Relaxed structures from a DFT study of Hf(NEtMe)4 adsorbed on bare monoclinic ZrO2(-111)

They can include metastable forms and reference structures, such as a clean host or a free molecule. Learned potentials proposed many of the starting structures, and made any amorphous part.

A slab (C12H32HfN4O72Zr36), relaxed in r2SCAN+rVV10 with the first 36 atoms held:
157
Lattice="11.9703 0 0 -4.9808 11.1149 0 0 0 33" pbc="T T F"
O 8.003 3.232 5
O 2.352 6.937 5
O -3.298 10.642 5
O 10.682 0.442 5.446
O 5.032 4.147 5.446
O -0.619 7.852 5.446
O 4.436 0.532 5.537
O -1.214 4.237 5.537
O 5.106 7.942 5.537
O 8.232 0.659 5.926
Zr 9.528 2.347 5.899
O 2.582 4.364 5.926
Zr 3.877 6.052 5.899
O -3.069 8.069 5.926
Zr -1.773 9.757 5.899
O 1.8 2.027 6.142
O 8.12 5.732 6.142
O 2.47 9.437 6.142
Zr 3.832 2.599 6.155
Zr -1.819 6.304 6.155
Zr 4.501 10.009 6.155
Zr 6.307 0.128 6.431
Zr 0.589 0.353 6.428
Zr 0.657 3.833 6.431
Zr 6.909 4.058 6.428
Zr 6.976 7.538 6.431
Zr 1.258 7.763 6.428
O 5.876 2.143 6.948
O 0.226 5.848 6.948
O 6.546 9.553 6.948
O -0.562 2.257 7.149
O 5.758 5.962 7.149
O 0.108 9.667 7.149
O 8.593 3.098 7.498
O 2.943 6.803 7.498
O -2.708 10.508 7.498
O 3.777 2.944 8.141
O -1.872 6.652 8.131
O 4.431 10.375 8.136
O 6.702 0.22 8.518
O 1.039 3.917 8.513
O 7.357 7.608 8.51
O 0.24 0.322 8.733
O 6.566 3.993 8.743
O 0.92 7.719 8.734
Zr -0.105 5.773 9.043
Zr 5.552 2.059 9.057
Zr 6.192 9.495 9.064
O 4.257 0.474 9.2
O -1.404 4.182 9.233
O 4.923 7.872 9.209
Zr -0.28 2.303 9.329
Zr 6.044 5.985 9.276
Zr 0.4 9.708 9.286
Zr 8.617 3.587 9.522
Zr 2.972 7.311 9.511
Zr -2.685 11.022 9.497
O 9.736 1.735 9.618
O 4.08 5.416 9.572
O -1.549 9.139 9.598
Zr 2.802 3.83 9.748
Zr -2.852 7.552 9.726
Zr 8.472 0.118 9.796
O 1.783 1.89 10.075
O 8.111 5.579 10.076
O 2.446 9.304 10.099
O -3.981 9.41 10.235
O 1.644 5.675 10.293
O 7.296 1.972 10.352
O -1.065 6.68 10.644
O 5.196 10.343 10.645
O 4.563 2.939 10.676
O 6.024 6.404 11.299
O 0.424 10.229 11.312
O -0.228 2.82 11.357
O 3.253 7.312 11.634
O 8.915 3.611 11.723
O -2.384 11.068 11.655
O -3.206 7.505 11.798
O 8.154 0.065 11.94
O 2.452 3.742 11.861
Zr 1.418 1.807 12.314
Zr 7.718 5.555 12.339
Zr -3.63 9.482 12.328
O 0.191 0.156 12.404
Zr 7.683 2.051 12.449
Zr 2.036 5.754 12.367
Zr 2.107 9.241 12.372
Zr -1.13 7.082 12.603
O 6.381 8.875 12.617
Zr 4.497 3.295 12.653
O 6.537 3.865 12.677
O 0.909 7.57 12.653
Zr 5.209 10.644 12.747
O 5.754 1.539 12.915
O 0.133 5.221 12.928
Zr 5.106 7.241 12.878
Zr -0.515 10.961 12.907
Zr -1.268 3.691 12.955
O -2.343 5.571 13.207
O -1.722 9.072 13.235
O 3.89 5.344 13.285
O 3.281 1.752 13.364
O 3.953 9.073 13.354
O 9.6 1.663 13.454
O 6.67 6.412 13.79
O 1.004 10.064 13.809
O 0.229 2.417 13.904
H 7.636 9.167 14.471
H -3.782 10.891 14.614
H 8.032 0.366 14.894
H 8.205 3.556 14.864
C -4.431 10.118 15.049
N 6.143 10.569 14.974
N -1.697 3.838 15.234
H 8.644 5.202 15.326
Hf 10.884 1.691 15.442
H -1.08 5.847 15.391
C 8.869 4.146 15.508
H 0.198 4.648 15.573
H 5.559 8.608 15.56
H 1.629 3.08 15.716
H 4.28 9.823 15.669
H 7.132 1.629 15.759
C -0.838 4.865 15.84
C 5.342 9.659 15.816
C 7.874 0.814 15.877
H 2.869 0.973 15.996
H -2.79 9.533 16.287
C -3.854 9.745 16.412
H 7.377 0.034 16.468
N 9.107 1.287 16.467
H 8.579 3.901 16.532
H 3.779 2.34 16.638
C 1.637 2.607 16.699
C 2.885 1.729 16.783
H 7.646 8.849 16.814
N 0.372 1.897 16.88
H 5.559 9.787 16.881
H -3.962 10.56 17.121
H 1.714 3.412 17.45
C -0.955 5.002 17.353
H 2.984 1.225 17.746
H -1.959 5.3 17.657
H -0.261 5.766 17.708
C 8.863 1.744 17.83
H -0.708 4.06 17.843
H 7.981 2.409 17.851
H 9.705 2.36 18.163
C 0.211 1.466 18.258
H 11.306 0.826 18.367
H 7.732 0.051 18.609
H 1.071 0.889 18.62
C 8.629 0.626 18.846
H 0.094 2.32 18.945
H 4.489 11.045 18.869
H 8.499 1.042 19.847

A slab (C12H32HfN4O72Zr36), relaxed in r2SCAN+rVV10 with the first 36 atoms held:
157
Lattice="11.9703 0 0 -4.9808 11.1149 0 0 0 33" pbc="T T F"
O 8.003 3.232 5
O 2.352 6.937 5
O -3.298 10.642 5
O 10.682 0.442 5.446
O 5.032 4.147 5.446
O -0.619 7.852 5.446
O 4.436 0.532 5.537
O -1.214 4.237 5.537
O 5.106 7.942 5.537
O 8.232 0.659 5.926
Zr 9.528 2.347 5.899
O 2.582 4.364 5.926
Zr 3.877 6.052 5.899
O -3.069 8.069 5.926
Zr -1.773 9.757 5.899
O 1.8 2.027 6.142
O 8.12 5.732 6.142
O 2.47 9.437 6.142
Zr 3.832 2.599 6.155
Zr -1.819 6.304 6.155
Zr 4.501 10.009 6.155
Zr 6.307 0.128 6.431
Zr 0.589 0.353 6.428
Zr 0.657 3.833 6.431
Zr 6.909 4.058 6.428
Zr 6.976 7.538 6.431
Zr 1.258 7.763 6.428
O 5.876 2.143 6.948
O 0.226 5.848 6.948
O 6.546 9.553 6.948
O -0.562 2.257 7.149
O 5.758 5.962 7.149
O 0.108 9.667 7.149
O 8.593 3.098 7.498
O 2.943 6.803 7.498
O -2.708 10.508 7.498
O 3.775 2.941 8.141
O -1.872 6.648 8.13
O 4.43 10.375 8.139
O 6.703 0.218 8.52
O 1.039 3.915 8.513
O 7.356 7.612 8.51
O 0.24 0.32 8.734
O 6.563 3.991 8.742
O 0.922 7.719 8.734
Zr -0.104 5.771 9.043
Zr 5.554 2.058 9.058
Zr 6.188 9.496 9.065
O 4.257 0.474 9.209
O -1.401 4.181 9.242
O 4.922 7.87 9.206
Zr -0.279 2.3 9.328
Zr 6.042 5.985 9.275
Zr 0.4 9.707 9.286
Zr 8.614 3.583 9.52
Zr 2.973 7.31 9.512
Zr -2.686 11.021 9.498
O 9.738 1.732 9.617
O 4.08 5.415 9.57
O -1.556 9.14 9.587
Zr 2.802 3.828 9.749
Zr -2.853 7.552 9.722
Zr 8.475 0.116 9.806
O 1.781 1.887 10.078
O 8.109 5.577 10.064
O 2.446 9.305 10.106
O -3.987 9.409 10.246
O 1.647 5.674 10.29
O 7.297 1.971 10.352
O -1.061 6.691 10.637
O 4.561 2.946 10.671
O 5.199 10.333 10.655
O 6.023 6.405 11.3
O 0.404 10.195 11.314
O -0.228 2.804 11.361
O 3.257 7.308 11.634
O 8.903 3.615 11.715
O -2.393 11.066 11.659
O -3.207 7.494 11.791
O 2.453 3.736 11.865
O 8.152 0.071 11.953
Zr 1.41 1.797 12.326
Zr 7.726 5.544 12.322
Zr -3.638 9.47 12.332
O 0.191 0.14 12.446
Zr 2.044 5.754 12.363
Zr 2.098 9.237 12.371
Zr 7.671 2.057 12.464
Zr -1.128 7.076 12.598
Zr 4.489 3.283 12.651
O 6.533 3.853 12.699
O 0.914 7.562 12.68
O 6.395 8.867 12.68
Zr 5.196 10.636 12.773
O 5.724 1.522 12.858
Zr -1.268 3.694 12.939
O 0.131 5.213 12.873
Zr 5.116 7.226 12.898
Zr -0.53 10.953 12.904
O -2.338 5.567 13.201
O -1.741 9.063 13.242
O 3.893 5.342 13.291
O 3.939 9.073 13.343
O 3.267 1.749 13.384
O 9.596 1.712 13.446
O 6.692 6.378 13.778
O 0.996 10.069 13.809
O 0.213 2.402 13.918
H 7.672 9.27 14.723
H 7.769 0.477 14.784
H -3.903 11.026 14.751
N 5.996 10.593 14.961
H 7.244 2.164 15.117
H 8.321 3.945 15.071
C -4.567 10.257 15.158
N -1.538 3.936 15.259
H -0.617 5.835 15.311
H 4.584 7.849 15.282
Hf 10.799 1.748 15.426
H 0.474 4.46 15.46
H 9.018 5.507 15.475
C 7.671 1.236 15.567
C 9.111 4.431 15.653
H 6.314 7.931 15.688
H 1.722 2.428 15.811
C -0.5 4.839 15.78
H 4.148 10.095 15.838
C 5.325 8.302 15.95
C 5.196 9.826 15.955
H 6.873 0.856 16.215
H -4.313 10.171 16.222
N 8.905 1.482 16.271
H 8.893 4.236 16.705
C 1.538 2.103 16.837
H 5.084 7.913 16.942
N 0.161 1.659 16.996
H 5.489 10.168 16.956
H 2.243 1.285 17.059
C -0.503 5.03 17.291
H 1.794 2.939 17.502
H -1.412 5.523 17.638
H 0.344 5.656 17.582
C 8.653 1.859 17.659
H 7.882 2.645 17.706
H -0.41 4.068 17.795
H 9.561 2.314 18.074
H 7.284 0.255 18.209
H 10.945 0.534 18.289
C -0.031 0.986 18.273
H 0.688 0.151 18.357
C 8.214 0.705 18.561
H 3.987 11.031 18.593
C 0.115 1.867 19.512
H -0.632 2.663 19.522
H 8.046 1.06 19.58
H 1.102 2.33 19.567
H -0.02 1.266 20.414

A slab (C12H32HfN4O72Zr36), relaxed in r2SCAN+rVV10 with the first 36 atoms held:
157
Lattice="11.9703 0 0 -4.9808 11.1149 0 0 0 33" pbc="T T F"
O 8.003 3.232 5
O 2.352 6.937 5
O -3.298 10.642 5
O 10.682 0.442 5.446
O 5.032 4.147 5.446
O -0.619 7.852 5.446
O 4.436 0.532 5.537
O -1.214 4.237 5.537
O 5.106 7.942 5.537
O 8.232 0.659 5.926
Zr 9.528 2.347 5.899
O 2.582 4.364 5.926
Zr 3.877 6.052 5.899
O -3.069 8.069 5.926
Zr -1.773 9.757 5.899
O 1.8 2.027 6.142
O 8.12 5.732 6.142
O 2.47 9.437 6.142
Zr 3.832 2.599 6.155
Zr -1.819 6.304 6.155
Zr 4.501 10.009 6.155
Zr 6.307 0.128 6.431
Zr 0.589 0.353 6.428
Zr 0.657 3.833 6.431
Zr 6.909 4.058 6.428
Zr 6.976 7.538 6.431
Zr 1.258 7.763 6.428
O 5.876 2.143 6.948
O 0.226 5.848 6.948
O 6.546 9.553 6.948
O -0.562 2.257 7.149
O 5.758 5.962 7.149
O 0.108 9.667 7.149
O 8.593 3.098 7.498
O 2.943 6.803 7.498
O -2.708 10.508 7.498
O 3.778 2.943 8.13
O -1.886 6.679 8.136
O 4.445 10.359 8.138
O 6.688 0.214 8.511
O 1.038 3.902 8.508
O 7.371 7.628 8.518
O 0.245 0.289 8.741
O 6.571 4.015 8.733
O 0.907 7.73 8.735
Zr 5.547 2.066 9.042
Zr -0.128 5.788 9.059
Zr 6.223 9.471 9.057
O 4.248 0.473 9.235
O -1.399 4.167 9.187
O 4.925 7.886 9.204
Zr -0.278 2.28 9.274
Zr 6.048 6.002 9.284
Zr 0.394 9.714 9.333
Zr 8.625 3.611 9.507
Zr 2.961 7.324 9.499
Zr -2.684 10.992 9.527
O 9.735 1.717 9.584
O 4.096 5.435 9.595
O -1.555 9.138 9.635
Zr 8.45 0.124 9.746
Zr 2.799 3.844 9.721
Zr -2.834 7.531 9.797
O 1.79 1.867 10.077
O 8.099 5.604 10.098
O 2.449 9.305 10.07
O 1.666 5.698 10.234
O 7.3 1.974 10.287
O -4.003 9.384 10.344
O 4.585 2.977 10.638
O -1.138 6.602 10.654
O 5.223 10.359 10.661
O -0.277 2.749 11.295
O 6.069 6.497 11.309
O 0.453 10.257 11.367
O 8.911 3.621 11.632
O 3.27 7.369 11.659
O -2.387 11.014 11.736
O 2.446 3.794 11.796
O 8.103 0.038 11.866
O -3.136 7.487 11.944
Zr 1.404 1.846 12.335
Zr 2.027 5.774 12.314
O 0.844 7.566 12.312
Zr 2.064 9.225 12.345
Zr 7.696 2.061 12.356
Zr 7.762 5.539 12.368
Zr -3.631 9.469 12.468
Zr 4.521 3.369 12.597
Zr 5.15 10.696 12.64
O 0.203 0.164 12.671
O 6.565 3.869 12.654
O 0.096 5.194 12.725
Zr -1.099 6.949 12.733
O 6.382 8.94 12.816
O 5.789 1.515 12.885
Zr -1.206 3.534 12.888
Zr 5.125 7.252 12.894
Zr -0.574 11.1 12.97
O 3.305 1.856 13.213
O 3.932 5.358 13.223
O 9.545 1.656 13.279
O -2.35 5.38 13.351
O 3.941 9.163 13.388
O -1.695 9.098 13.461
O 0.349 2.681 13.791
O 6.665 6.377 13.804
O 0.863 9.754 13.926
H 1.891 7.51 14.483
H 8.159 8.155 14.506
H 1.558 5.714 14.572
H -3.961 9.957 14.774
H 5.273 2.905 14.969
C 1.345 6.719 15
N -0.092 6.964 15.057
H 6.311 0.561 15.248
H -0.448 4.896 15.216
N 4.243 0.236 15.308
C -3.81 8.963 15.257
H 2.139 0.389 15.439
H 2.956 1.936 15.488
Hf -0.669 9.114 15.475
H -2.743 6.162 15.591
C 3.031 0.896 15.809
C 5.463 0.895 15.848
C -0.603 5.799 15.83
H 7.222 8.797 15.797
C 5.449 2.417 15.932
H 1.802 6.635 15.99
N -2.654 8.929 16.118
H 6.426 2.766 16.272
C -2.024 5.849 16.346
H 4.702 2.793 16.632
H 2.782 8.836 16.569
H 9.665 4.845 16.675
H 0.057 5.647 16.696
H 5.659 0.536 16.863
H 2.978 0.877 16.904
H -2.099 6.512 17.203
N 0.156 9.113 17.388
C -3.089 8.737 17.506
H 7.251 10.191 17.522
H 1.092 7.241 17.555
H 8.232 7.85 17.556
C 2.609 8.773 17.647
C 1.202 8.257 17.937
H -0.991 10.771 18.014
H 3.37 8.122 18.085
H -2.214 8.513 18.115
H 2.746 9.776 18.058
C -3.848 9.913 18.119
H -3.217 10.795 18.214
C -0.248 10.074 18.399
H 0.596 10.669 18.777
H 1.067 8.169 19.025
H -4.206 9.643 19.116
H -0.694 9.572 19.272

The free adsorbate (C12H32HfN4), relaxed in r2SCAN+rVV10:
49
C12H32HfN4
Hf -0.161 0.057 -0.103
C 1.904 -3.038 -1.434
C 0.993 -1.922 -1.939
N -0.197 -1.693 -1.134
C -1.158 -2.772 -1.178
H 2.227 -2.828 -0.413
H 1.394 -4.002 -1.441
H 2.79 -3.128 -2.065
H 0.704 -2.127 -2.984
H 1.576 -0.988 -1.971
H -2.063 -2.487 -0.638
H -1.444 -3.013 -2.213
H -0.785 -3.699 -0.72
C 3.888 0.631 0.391
C 2.602 1.134 1.043
N 1.522 0.166 1.041
C 1.72 -0.934 1.966
H 3.701 0.354 -0.648
H 4.288 -0.242 0.908
H 4.658 1.405 0.407
H 2.819 1.448 2.077
H 2.265 2.029 0.51
H 2.619 -1.528 1.751
H 0.87 -1.627 1.925
H 1.797 -0.58 3.006
C -1.587 3.644 -1.052
C -0.279 2.904 -0.79
N -0.174 1.6 -1.428
C -0.128 1.651 -2.871
H -2.437 3.038 -0.731
H -1.71 3.873 -2.111
H -1.611 4.589 -0.504
H 0.569 3.54 -1.096
H -0.17 2.769 0.298
H 0.056 0.653 -3.274
H 0.68 2.311 -3.223
H -1.063 2.014 -3.318
C -2.472 -1.184 3.141
C -1.852 0.088 2.567
N -1.791 0.115 1.117
C -3.089 0.253 0.483
H -2.455 -1.162 4.233
H -1.916 -2.062 2.806
H -3.511 -1.302 2.83
H -0.834 0.195 2.954
H -2.417 0.961 2.933
H -3.627 1.143 0.845
H -3.741 -0.615 0.646
H -2.973 0.363 -0.602
